Relaxed structures: Ge/Si0.0625Ge0.9375 on Si(110)

Each layer is strained to the substrate's lattice, and an alloy is one quasirandom cell.

A superlattice of the two layers (Ge124Si4), relaxed in r2SCAN:
128
Lattice="7.682 0 0 0 10.864 0 0 0 32.5816" pbc="T T T"
Ge 0.001 0.024 1.019
Ge 3.84 0.025 1.026
Ge 1.921 4.051 1.025
Ge 5.761 4.052 1.017
Ge 0.003 5.461 1.021
Ge 3.838 5.465 1.017
Ge 1.921 9.479 1.013
Ge 5.761 9.48 1.024
Ge 0 1.335 3.059
Ge 3.841 1.334 3.064
Ge 1.921 2.743 3.064
Ge 5.761 2.746 3.061
Ge -0.001 6.764 3.063
Ge 3.841 6.765 3.062
Ge 1.92 8.173 3.057
Ge 5.762 8.174 3.064
Ge 0 0.027 5.102
Ge 3.841 0.027 5.104
Ge 1.92 4.049 5.105
Ge 5.761 4.05 5.104
Ge 0 5.458 5.104
Ge 3.841 5.458 5.104
Ge 1.92 9.482 5.099
Ge 5.762 9.481 5.104
Ge 0 1.333 7.145
Ge 3.841 1.333 7.145
Ge 1.921 2.742 7.145
Ge 5.761 2.742 7.144
Ge 0 6.766 7.144
Ge 3.841 6.766 7.145
Ge 1.92 8.175 7.143
Ge 5.762 8.174 7.145
Ge 0 0.026 9.187
Ge 3.841 0.026 9.185
Ge 1.92 4.049 9.185
Ge 5.762 4.049 9.185
Ge 0 5.458 9.185
Ge 3.841 5.458 9.185
Ge 1.92 9.481 9.185
Ge 5.762 9.481 9.185
Ge 0 1.333 11.229
Ge 3.841 1.333 11.225
Ge 1.921 2.742 11.225
Ge 5.761 2.742 11.226
Ge 0 6.766 11.225
Ge 3.841 6.766 11.226
Ge 1.92 8.175 11.227
Ge 5.762 8.174 11.225
Ge -0.001 0.024 13.272
Ge 3.841 0.026 13.265
Ge 1.921 4.05 13.264
Ge 5.761 4.05 13.265
Ge 0 5.458 13.264
Ge 3.841 5.461 13.267
Ge 1.921 9.48 13.27
Ge 5.761 9.48 13.266
Ge -0.001 1.333 15.314
Ge 3.842 1.334 15.303
Ge 1.92 2.741 15.301
Ge 5.762 2.744 15.306
Ge -0.001 6.764 15.304
Ge 3.842 6.765 15.313
Ge 1.918 8.175 15.314
Ge 5.764 8.176 15.308
Ge 3.84 0.022 17.339
Ge 1.916 4.041 17.343
Ge 0.003 5.458 17.344
Ge 5.768 9.489 17.345
Ge 0.001 0.048 17.375
Ge 5.766 4.043 17.352
Ge 3.838 5.449 17.35
Ge 1.914 9.487 17.355
Si 0.004 1.331 19.381
Ge 3.837 1.326 19.377
Ge 1.895 2.715 19.373
Ge 5.788 2.706 19.379
Ge 0.006 6.772 19.378
Ge 3.834 6.771 19.38
Ge 1.921 8.196 19.41
Ge 5.761 8.17 19.374
Ge 0.026 0.024 21.379
Ge 3.815 -0.001 21.407
Ge 1.917 4.042 21.402
Ge 5.765 4.04 21.403
Ge 3.842 5.448 21.404
Ge -0.001 5.453 21.406
Si 1.914 9.494 21.407
Ge 5.767 9.488 21.402
Ge 0.003 1.325 23.435
Ge 3.838 1.327 23.435
Ge 1.919 2.738 23.439
Ge 5.763 2.732 23.437
Ge 0.006 6.771 23.435
Ge 3.835 6.775 23.435
Ge 1.916 8.201 23.41
Ge 5.767 8.176 23.439
Ge 0.002 0.046 25.498
Ge 3.84 0.021 25.472
Ge 1.917 4.042 25.476
Ge 5.765 4.046 25.476
Ge 0.005 5.46 25.472
Ge 3.836 5.455 25.474
Ge 1.915 9.485 25.474
Ge 5.767 9.488 25.475
Si 0.004 1.333 27.502
Ge 3.838 1.328 27.508
Ge 1.895 2.716 27.504
Ge 5.788 2.71 27.506
Ge 0.006 6.772 27.508
Ge 3.835 6.77 27.507
Ge 1.921 8.194 27.53
Ge 5.761 8.169 27.504
Ge 0.026 0.027 29.498
Ge 3.815 0 29.536
Ge 1.917 4.042 29.533
Ge 5.766 4.041 29.532
Ge 3.842 5.446 29.531
Ge 0 5.454 29.537
Si 1.914 9.495 29.525
Ge 5.768 9.489 29.531
Ge 1.918 8.201 31.529
Ge 0.004 1.325 31.556
Ge 3.837 1.326 31.566
Ge 1.92 2.739 31.572
Ge 5.762 2.73 31.565
Ge 0.007 6.773 31.565
Ge 3.834 6.775 31.556
Ge 5.764 8.174 31.565
